Relaxed structures: Fddd Sc2Se3(001) on R-3m RbLaO2(10-14)

2 cells of Sc2Se3(001) on 3 of RbLaO2(10-14), with [100] along [20-2-1]; the film is strained by +3.0% and +1.2% in the plane and −0.7% along its normal. The learned potential PET-MAD placed the film on the substrate, for up to three pairs of terminations. DFT then relaxed up to 6 Å on each side of the interface, with the rest of the substrate held and the rest of the film rigid, and the same atoms of each slab alone.

The interface (21 La, 42 O, 21 Rb, 32 Sc and 48 Se atoms), relaxed in r2SCAN+rVV10:
164
Lattice="0 7.7844 0 -11.1671 0 0 0 0 53.76" pbc="T T F"
Rb -11.164 4.903 6.914
Rb -7.441 4.903 6.914
Rb -3.719 4.903 6.914
O -9.307 7.276 7.116
O -5.585 7.276 7.116
O -1.862 7.276 7.116
La -7.446 0.943 7.232
La -3.724 0.943 7.232
La -0.002 0.943 7.232
O -9.306 2.611 7.414
O -5.584 2.611 7.414
O -1.861 2.611 7.414
O -11.164 1.218 9.556
O -7.442 1.218 9.556
O -3.72 1.218 9.556
La -9.309 2.841 9.783
La -5.586 2.841 9.783
La -1.864 2.841 9.783
Rb -9.303 6.656 9.851
Rb -5.58 6.656 9.851
Rb -1.858 6.656 9.851
O -7.444 4.396 10.061
O -3.722 4.396 10.061
O 0 4.396 10.061
O -9.306 2.97 12.274
O -5.583 2.97 12.274
O -1.861 2.97 12.274
Rb -7.445 0.664 12.512
Rb -3.722 0.664 12.512
Rb 0 0.664 12.512
La -7.445 4.557 12.512
La -3.722 4.557 12.512
La 0 4.557 12.512
O -9.306 6.144 12.75
O -5.583 6.144 12.75
O -1.861 6.144 12.75
O -7.445 4.75 14.961
O -3.722 4.75 14.961
O 0 4.75 14.961
Rb -9.306 2.445 15.199
Rb -5.583 2.445 15.199
Rb -1.861 2.445 15.199
La -9.306 6.337 15.199
La -5.583 6.337 15.199
La -1.861 6.337 15.199
O -7.445 0.139 15.437
O -3.722 0.139 15.437
O 0 0.139 15.437
O -9.306 6.53 17.649
O -5.583 6.53 17.649
O -1.861 6.53 17.649
La -7.445 0.332 17.887
La -3.722 0.332 17.887
La 0 0.332 17.887
Rb -7.445 4.224 17.887
Rb -3.722 4.224 17.887
Rb 0 4.224 17.887
O -9.306 1.919 18.125
O -5.583 1.919 18.125
O -1.861 1.919 18.125
O -7.5 0.523 20.308
O -3.694 0.515 20.334
O -11.135 0.501 20.355
Rb -5.567 6.011 20.433
La -9.309 2.059 20.51
La -5.58 2.075 20.562
Rb -9.334 5.947 20.569
La -1.849 2.113 20.674
Rb -1.89 6.058 20.748
O -7.543 3.621 20.821
O -3.675 3.71 20.863
O -11.095 3.589 21.1
O -5.625 2.319 22.824
O -5.596 5.365 22.926
O -1.884 2.416 23.001
La -3.883 3.851 23.246
La -7.394 4.011 23.177
O -9.422 5.255 23.159
La -11.161 3.867 23.572
Rb -7.25 7.636 23.631
Rb -11.049 7.772 23.56
Rb -3.796 0.226 23.706
O -8.946 2.301 24.109
O -2.205 5.421 24.145
Se -5.808 2.01 25.978
Sc -8.607 2.092 26.024
Sc -2.528 5.71 26.049
Se -5.314 5.855 26.007
Se -0.125 2.003 26.196
Se -11.026 5.812 26.213
Sc -5.56 0.031 27.821
Se -8.362 0.064 27.778
Sc -5.574 3.927 27.827
Se -2.767 7.766 27.791
Sc -11.158 0.013 27.943
Se -2.75 3.865 27.913
Se -8.395 3.951 27.89
Sc -11.153 3.912 28.039
Se -5.633 1.999 29.729
Se -5.508 5.846 29.735
Se -11.036 1.937 29.832
Sc -8.326 1.956 29.764
Sc -2.813 5.872 29.772
Se -0.102 5.887 29.839
Sc -11.152 0.025 31.689
Se -8.428 0.063 31.71
Se -8.298 3.877 31.708
Sc -5.569 3.917 31.689
Se -2.845 3.955 31.71
Se -2.715 7.769 31.708
Sc -2.777 1.968 33.542
Sc -8.361 5.861 33.542
Se -11.154 1.941 33.574
Sc -8.36 1.972 33.608
Se -5.568 2.001 33.575
Se -5.571 5.833 33.574
Se -11.152 5.894 33.575
Sc -2.776 5.865 33.608
Se -2.718 0.062 35.44
Se -2.841 3.877 35.44
Se -8.301 3.955 35.44
Se -8.425 7.769 35.44
Sc -11.153 0.025 35.459
Sc -5.569 3.917 35.459
Se -0.052 1.932 37.417
Se -5.506 2.012 37.417
Sc -2.778 1.97 37.397
Se -5.636 5.824 37.417
Se -11.09 5.904 37.417
Sc -8.362 5.862 37.397
Sc -5.568 0.027 39.249
Sc -11.152 3.919 39.249
Sc -11.153 0.023 39.317
Se -2.778 0.055 39.284
Se -8.362 3.947 39.284
Sc -5.569 3.916 39.317
Se -2.778 3.887 39.282
Se -8.362 7.779 39.282
Se -5.508 1.932 41.148
Se -0.052 2.009 41.148
Se -11.091 5.824 41.148
Se -5.636 5.901 41.148
Sc -2.779 1.971 41.169
Sc -8.362 5.863 41.169
Sc -5.574 0.025 43.025
Sc -11.158 3.917 43.025
Se -2.861 0.058 43.12
Se -2.699 3.884 43.115
Se -8.444 3.95 43.12
Se -8.283 7.777 43.115
Se -11.138 1.931 44.911
Se -5.591 2.017 44.907
Se -5.554 5.824 44.911
Se -0.008 5.91 44.907
Sc -8.365 1.975 45.045
Sc -2.781 5.867 45.045
Sc -2.78 1.976 45.063
Sc -8.364 5.869 45.063
Sc -5.577 0.03 46.517
Sc -11.161 3.923 46.517
Se -8.144 0.037 46.889
Se -3.012 0.015 46.888
Se -8.595 3.908 46.888
Se -2.56 3.929 46.889

The strained slab of Fddd Sc2Se3(001) alone (32 Sc and 48 Se atoms), relaxed in r2SCAN+rVV10:
80
Lattice="0 7.7844 0 -11.1671 0 0 0 0 34.56" pbc="T T F"
Se -10.931 1.986 6.823
Se -5.799 1.957 6.822
Se -0.215 5.848 6.823
Se -5.347 5.878 6.822
Sc -8.365 1.972 7.171
Sc -2.78 5.864 7.171
Sc -11.156 0.025 8.648
Sc -5.571 3.918 8.648
Sc -5.574 0.028 8.668
Sc -11.156 3.919 8.671
Se -2.798 0.055 8.797
Se -8.381 3.948 8.797
Se -2.764 3.885 8.796
Se -8.347 7.777 8.795
Se -11.075 1.932 10.588
Se -5.651 2.007 10.587
Se -5.492 5.824 10.587
Se -0.068 5.9 10.587
Sc -8.362 1.969 10.689
Sc -2.781 5.861 10.689
Sc -11.152 0.025 12.539
Sc -5.568 3.917 12.539
Se -8.427 0.062 12.56
Se -8.298 3.877 12.558
Se -2.844 3.954 12.56
Se -2.714 7.769 12.558
Se -11.154 1.94 14.424
Se -5.568 2.001 14.425
Sc -2.776 1.968 14.392
Se -5.57 5.832 14.424
Se -11.151 5.893 14.425
Sc -8.36 5.86 14.392
Sc -8.359 1.972 14.458
Sc -2.776 5.864 14.458
Sc -11.152 0.025 16.309
Se -2.717 0.062 16.29
Sc -5.568 3.917 16.309
Se -2.841 3.876 16.29
Se -8.301 3.954 16.29
Se -8.424 7.768 16.29
Sc -2.777 1.969 18.247
Sc -8.361 5.862 18.247
Se -0.052 1.931 18.267
Se -5.505 2.012 18.267
Se -5.635 5.823 18.267
Se -11.089 5.904 18.267
Sc -5.567 0.027 20.099
Se -2.778 0.054 20.134
Sc -11.151 3.919 20.099
Se -8.361 3.947 20.134
Se -2.778 3.886 20.131
Se -8.361 7.778 20.131
Sc -11.152 0.023 20.167
Sc -5.569 3.915 20.167
Se -5.507 1.931 21.998
Sc -2.778 1.97 22.018
Se -0.051 2.009 21.998
Se -11.091 5.824 21.998
Sc -8.361 5.863 22.018
Se -5.635 5.901 21.998
Sc -5.574 0.025 23.875
Sc -11.157 3.917 23.875
Se -2.86 0.057 23.971
Se -8.444 3.95 23.971
Se -2.699 3.884 23.965
Se -8.282 7.776 23.965
Se -11.137 1.931 25.761
Se -5.59 2.017 25.757
Se -5.554 5.823 25.761
Se -0.007 5.909 25.757
Sc -8.364 1.974 25.895
Sc -2.779 1.976 25.913
Sc -8.363 5.868 25.913
Sc -2.781 5.867 25.895
Sc -5.577 0.03 27.367
Sc -11.16 3.922 27.367
Se -8.143 0.036 27.739
Se -3.011 0.015 27.738
Se -8.595 3.907 27.738
Se -2.56 3.928 27.739
